Relaxed structures from a DFT study of these cases:
- WF6 adsorbed on amorphous HfO2 with 6.7 OH per nm²
- the reaction WF6 → WF5* + F* on amorphous HfO2 with 6.7 OH per nm²
- the reaction O-H* + WF6 → O-WF5* + HF on amorphous HfO2 with 6.7 OH per nm²

They can include metastable forms and reference structures, such as a clean host or a free molecule. Learned potentials proposed many of the starting structures, and made any amorphous part.

A slab (F6H14Hf28O63W), relaxed in r2SCAN+rVV10 with the first 49 atoms held:
112
Lattice="11.0452 0 0 -0.3012 10.8186 0 0 0 32.5" pbc="T T F"
H 3.936 6.808 6
O 4.146 7.474 6.655
H 0.503 1.544 7.021
H 2.618 3.776 7.006
O 1.034 0.885 7.479
O 1.971 3.436 7.627
H 6.892 8.544 7.691
O 1.544 9.102 7.87
O 9.528 8.735 8.066
Hf 3.057 7.979 8.209
H 4.377 10.627 8.22
O 2.018 6.307 8.3
O 4.565 9.685 8.312
O 6.901 8.256 8.61
Hf -0.088 9.996 8.558
O 10.165 4.413 8.75
Hf 2.333 1.742 8.914
O 4.261 1.958 8.916
Hf 1.026 4.792 8.981
H 6.879 6.044 8.958
O 9.872 0.572 9.287
O 6.962 5.309 9.578
O 7.57 2.533 9.751
Hf 8.725 8.243 9.782
O 1.72 0.124 9.932
Hf 5.617 9.168 10.042
O 1.548 3.061 10.13
Hf 8.717 4.309 10.109
O 3.958 7.954 10.117
Hf 5.618 2.347 10.356
O 9.403 6.454 10.39
O 10.53 9.066 10.431
O 5.564 0.263 10.567
Hf 8.797 1.012 10.78
O 7.66 9.826 10.836
O 0.983 5.385 10.872
O 5.046 4.194 10.951
O 6.887 7.56 10.973
O 9.74 2.813 11.216
Hf 6.206 5.764 11.69
O 1.466 8.172 11.661
Hf 0.732 10.249 11.7
Hf -0.152 6.857 11.828
Hf 0.517 3.438 11.92
O 7.726 4.499 11.956
O 4.279 2.08 12.061
O 6.846 1.814 12.203
Hf 3.387 7.977 12.179
O 5.192 9.052 12.168
O 9.965 0.177 12.248
O 1.001 1.495 12.331
O 4.196 6.136 12.361
O 10.269 5.058 12.582
O 2.816 10.197 12.568
Hf 5.146 0.29 12.667
Hf 7.393 8.712 12.73
Hf 4.031 3.945 12.809
O 9.423 8.119 12.793
O 2.064 4.063 13.144
O 6.809 6.876 13.434
O 6.694 10.448 13.498
Hf 7.442 3.138 13.608
O 5.789 4.317 13.648
O 0.46 9.929 13.717
O 0.409 6.862 13.913
Hf 10.763 1.096 13.97
O -0.073 3.187 14.145
O 8.837 1.791 14.301
O 2.996 8.118 14.259
O 4.5 0.11 14.609
Hf 10.256 5.15 14.565
O 3.822 2.799 14.706
Hf 10.175 8.629 14.741
Hf 2.261 10.081 14.738
O 8.283 4.74 14.812
H 5.72 5.093 14.9
O 7.936 8.725 14.854
O 1.476 1.312 15.044
Hf 1.864 3.347 15.078
Hf 7.911 0.153 15.167
O 6.506 1.792 15.205
O 3.245 5.294 15.184
Hf 7.528 6.698 15.302
O 9.623 10.535 15.327
Hf 1.882 6.832 15.406
O 9.538 6.846 15.606
O 0.775 5.001 15.815
O 5.826 5.621 15.783
O 0.975 8.655 15.851
Hf 4.668 1.591 16.036
O 3.133 0.125 16.565
Hf 4.235 5.072 16.924
F 7.038 10.455 16.952
O 2.839 3.311 17.063
O 5.354 3.308 17.186
H 6.312 3.403 17.18
H 2.519 0.157 17.305
O 2.724 6.57 17.327
O 7.042 7.441 17.254
F 4.544 8.97 17.42
H 7.049 8.383 17.489
H 6.299 6.953 17.78
H 2.354 3.119 17.871
H 2.807 7.22 18.035
O 5.143 0.642 18.086
O 5.19 6.096 18.378
H 4.8 6.73 19.001
W 4.573 9.997 19.007
F 2.714 10.252 19.104
F 6.322 9.42 19.271
F 4.046 8.237 19.706
F 4.679 10.696 20.713

A slab (F5H13Hf28O63W), relaxed in r2SCAN+rVV10 with the first 49 atoms held:
110
Lattice="11.0452 0 0 -0.3012 10.8186 0 0 0 32.5" pbc="T T F"
H 3.936 6.808 6
O 4.146 7.474 6.655
H 0.503 1.544 7.021
H 2.618 3.776 7.006
O 1.034 0.885 7.479
O 1.971 3.436 7.627
H 6.892 8.544 7.691
O 1.544 9.102 7.87
O 9.528 8.735 8.066
Hf 3.057 7.979 8.209
H 4.377 10.627 8.22
O 2.018 6.307 8.3
O 4.565 9.685 8.312
O 6.901 8.256 8.61
Hf -0.088 9.996 8.558
O 10.165 4.413 8.75
Hf 2.333 1.742 8.914
O 4.261 1.958 8.916
Hf 1.026 4.792 8.981
H 6.879 6.044 8.958
O 9.872 0.572 9.287
O 6.962 5.309 9.578
O 7.57 2.533 9.751
Hf 8.725 8.243 9.782
O 1.72 0.124 9.932
Hf 5.617 9.168 10.042
O 1.548 3.061 10.13
Hf 8.717 4.309 10.109
O 3.958 7.954 10.117
Hf 5.618 2.347 10.356
O 9.403 6.454 10.39
O 10.53 9.066 10.431
O 5.564 0.263 10.567
Hf 8.797 1.012 10.78
O 7.66 9.826 10.836
O 0.983 5.385 10.872
O 5.046 4.194 10.951
O 6.887 7.56 10.973
O 9.74 2.813 11.216
Hf 6.206 5.764 11.69
O 1.466 8.172 11.661
Hf 0.732 10.249 11.7
Hf -0.152 6.857 11.828
Hf 0.517 3.438 11.92
O 7.726 4.499 11.956
O 4.279 2.08 12.061
O 6.846 1.814 12.203
Hf 3.387 7.977 12.179
O 5.192 9.052 12.168
O 9.956 0.184 12.259
O 0.992 1.49 12.348
O 4.185 6.126 12.352
Hf 5.171 0.305 12.646
O 10.28 5.044 12.584
O 2.783 10.19 12.55
Hf 4.041 3.962 12.824
O 9.401 8.111 12.822
Hf 7.387 8.696 12.751
O 2.072 4.004 13.151
O 6.784 6.865 13.451
O 6.724 10.458 13.5
Hf 7.464 3.136 13.588
O 5.801 4.326 13.63
O 0.438 9.909 13.725
O 0.401 6.859 13.909
Hf 10.766 1.07 13.986
O -0.068 3.161 14.188
O 2.999 8.116 14.244
O 8.842 1.754 14.333
O 4.466 0.033 14.535
Hf 10.259 5.148 14.567
O 8.289 4.729 14.807
Hf 10.159 8.615 14.773
Hf 2.24 10.084 14.755
O 6.48 1.866 14.939
O 3.849 2.806 14.889
O 7.867 8.712 14.914
H 5.692 5.042 14.961
O 1.527 1.234 15.079
Hf 1.87 3.328 15.111
O 3.229 5.257 15.122
Hf 7.874 0.15 15.185
Hf 7.496 6.619 15.32
O 9.587 10.515 15.344
Hf 1.914 6.809 15.369
O 9.508 6.829 15.605
O 0.76 5.026 15.817
O 5.819 5.502 15.869
O 0.973 8.637 15.855
Hf 4.839 1.427 15.958
O 3.065 10.799 16.686
O 6.484 0.172 16.751
Hf 4.168 4.871 16.946
O 2.471 3.533 17.179
O 2.877 6.59 17.231
O 7.248 7.274 17.342
H 2.732 0.138 17.392
O 5.077 2.956 17.389
H 6.071 10.325 17.446
H 1.743 3.955 17.651
F 8.456 9.528 17.771
H 2.859 7.098 18.044
H 5.629 3.009 18.174
O 4.86 5.384 18.678
W 7.698 8.154 18.811
F 6.086 9.15 18.798
F 9.312 7.277 18.996
H 5.208 6.006 19.316
F 6.86 6.995 20.002
F 8.213 9.226 20.275

A slab (F6H14Hf28O63W), relaxed in r2SCAN+rVV10 with the first 49 atoms held:
112
Lattice="11.0452 0 0 -0.3012 10.8186 0 0 0 32.5" pbc="T T F"
H 3.936 6.808 6
O 4.147 7.473 6.655
H 0.503 1.544 7.021
H 2.618 3.776 7.005
O 1.034 0.885 7.479
O 1.971 3.436 7.627
H 6.892 8.544 7.691
O 1.544 9.102 7.869
O 9.528 8.735 8.066
Hf 3.057 7.979 8.209
H 4.377 10.627 8.22
O 2.018 6.307 8.3
O 4.565 9.685 8.312
O 6.901 8.257 8.61
Hf -0.088 9.996 8.559
O 10.165 4.413 8.75
Hf 2.333 1.742 8.914
O 4.261 1.958 8.916
Hf 1.026 4.792 8.981
H 6.879 6.044 8.958
O 9.872 0.572 9.287
O 6.962 5.309 9.578
O 7.571 2.533 9.751
Hf 8.725 8.243 9.782
O 1.72 0.124 9.932
Hf 5.617 9.168 10.042
O 1.548 3.061 10.13
Hf 8.717 4.309 10.109
O 3.958 7.954 10.117
Hf 5.618 2.347 10.356
O 9.403 6.454 10.389
O 10.53 9.066 10.431
O 5.564 0.263 10.567
Hf 8.797 1.012 10.78
O 7.66 9.826 10.836
O 0.983 5.385 10.872
O 5.046 4.194 10.951
O 6.887 7.56 10.973
O 9.74 2.813 11.216
Hf 6.206 5.764 11.69
O 1.466 8.172 11.661
Hf 0.733 10.249 11.7
Hf -0.152 6.857 11.828
Hf 0.517 3.438 11.92
O 7.726 4.499 11.956
O 4.279 2.079 12.061
O 6.846 1.814 12.203
Hf 3.387 7.977 12.179
O 5.192 9.052 12.168
O 9.965 0.184 12.26
O 1.001 1.496 12.354
O 4.185 6.134 12.356
Hf 5.165 0.303 12.64
O 10.281 5.049 12.594
O 2.786 10.19 12.562
Hf 4.036 3.944 12.807
O 9.41 8.123 12.795
Hf 7.384 8.692 12.757
O 2.065 4.061 13.149
O 6.797 6.866 13.474
O 6.699 10.461 13.51
Hf 7.473 3.157 13.588
O 5.8 4.333 13.592
O 0.44 9.921 13.734
O 0.404 6.873 13.914
Hf 10.759 1.069 13.992
O -0.071 3.157 14.179
O 8.832 1.748 14.311
O 2.993 8.115 14.254
O 4.461 0.092 14.542
Hf 10.242 5.156 14.578
O 3.844 2.803 14.748
Hf 10.136 8.632 14.749
O 8.284 4.726 14.818
Hf 2.247 10.099 14.758
H 5.728 4.93 14.935
O 7.929 8.751 14.877
O 6.489 1.932 14.999
O 1.524 1.239 15.083
Hf 1.867 3.325 15.076
Hf 7.854 0.168 15.183
O 3.235 5.264 15.211
Hf 7.462 6.674 15.389
Hf 1.881 6.844 15.383
O 9.583 10.538 15.389
O 9.497 6.852 15.563
O 0.774 5.014 15.814
Hf 4.801 1.503 15.949
O 5.836 5.377 15.853
O 0.98 8.649 15.871
F 6.166 7.869 16.606
O 3.372 0.013 16.686
O 6.448 0.182 16.735
Hf 4.164 4.979 16.942
O 2.685 3.342 17.058
O 2.869 6.651 17.282
H 5.926 10.229 17.281
H 2.743 0.12 17.405
O 5.24 3.117 17.383
H 6.194 3.271 17.376
F 7.734 6.417 17.529
H 2.097 3.433 17.814
H 2.969 7.33 17.954
O 5.314 6.181 18.334
F 7.71 8.864 18.339
F 5.178 8.938 18.428
W 6.427 7.514 18.671
O 3.616 4.433 19.234
H 4.161 3.636 19.316
H 4.022 5.085 19.82
F 7.647 6.723 19.833
F 5.716 7.838 20.373

A slab (H14Hf28O63), relaxed in r2SCAN+rVV10 with the first 49 atoms held:
105
Lattice="11.0452 0 0 -0.3012 10.8186 0 0 0 32.5" pbc="T T F"
H 3.936 6.808 6
O 4.147 7.473 6.655
H 0.503 1.544 7.021
H 2.618 3.776 7.005
O 1.034 0.885 7.479
O 1.971 3.436 7.627
H 6.892 8.544 7.691
O 1.544 9.102 7.869
O 9.528 8.735 8.066
Hf 3.057 7.979 8.209
H 4.377 10.627 8.22
O 2.018 6.307 8.3
O 4.565 9.685 8.312
O 6.901 8.257 8.61
Hf -0.088 9.996 8.559
O 10.165 4.413 8.75
Hf 2.333 1.742 8.914
O 4.261 1.958 8.916
Hf 1.026 4.792 8.981
H 6.879 6.044 8.958
O 9.872 0.572 9.287
O 6.962 5.309 9.578
O 7.571 2.533 9.751
Hf 8.725 8.243 9.782
O 1.72 0.124 9.932
Hf 5.617 9.168 10.042
O 1.548 3.061 10.13
Hf 8.717 4.309 10.109
O 3.958 7.954 10.117
Hf 5.618 2.347 10.356
O 9.403 6.454 10.389
O 10.53 9.066 10.431
O 5.564 0.263 10.567
Hf 8.797 1.012 10.78
O 7.66 9.826 10.836
O 0.983 5.385 10.872
O 5.046 4.194 10.951
O 6.887 7.56 10.973
O 9.74 2.813 11.216
Hf 6.206 5.764 11.69
O 1.466 8.172 11.661
Hf 0.733 10.249 11.7
Hf -0.152 6.857 11.828
Hf 0.517 3.438 11.92
O 7.726 4.499 11.956
O 4.279 2.079 12.061
O 6.846 1.814 12.203
Hf 3.387 7.977 12.179
O 5.192 9.052 12.168
O 9.956 0.192 12.261
O 0.99 1.508 12.364
O 4.176 6.141 12.358
O 2.774 10.199 12.543
Hf 5.148 0.31 12.635
O 10.316 5.042 12.625
Hf 4.028 3.944 12.8
O 9.396 8.103 12.791
Hf 7.378 8.708 12.751
O 2.06 4.094 13.23
O 6.764 6.878 13.461
O 6.675 10.473 13.497
Hf 7.451 3.159 13.6
O 5.795 4.347 13.583
O 0.406 9.92 13.721
Hf 10.74 1.07 13.999
O 0.382 6.886 13.95
O 2.957 8.145 14.232
O 8.816 1.752 14.287
O -0.039 3.144 14.273
O 4.409 0.16 14.528
O 3.867 2.849 14.638
Hf 10.312 5.135 14.611
Hf 2.22 10.1 14.726
O 8.368 4.698 14.755
Hf 10.105 8.62 14.758
O 7.917 8.757 14.853
O 1.549 1.21 15.07
O 6.473 1.967 15.087
H 5.849 4.611 15.143
Hf 7.817 0.185 15.165
Hf 1.939 3.253 15.158
Hf 7.435 6.645 15.325
Hf 1.881 6.901 15.427
O 9.559 10.546 15.394
O 3.456 5.59 15.463
O 9.465 6.837 15.655
O 0.92 5.015 15.846
O 0.915 8.686 15.864
Hf 4.675 1.529 15.976
O 6.121 5.034 16.01
O 6.114 7.476 16.617
O 6.047 10.807 16.629
O 3.05 10.685 16.692
Hf 4.657 6.184 16.882
H 5.816 9.898 16.873
O 2.956 2.638 16.99
H 6.443 3.123 17.107
O 3.008 7.464 17.207
H 2.662 0.19 17.285
H 2.918 8.397 17.438
O 5.723 2.704 17.607
H 3.198 3.341 17.607
H 5.271 3.47 18.053
O 4.509 4.904 18.458
H 4.321 5.066 19.383
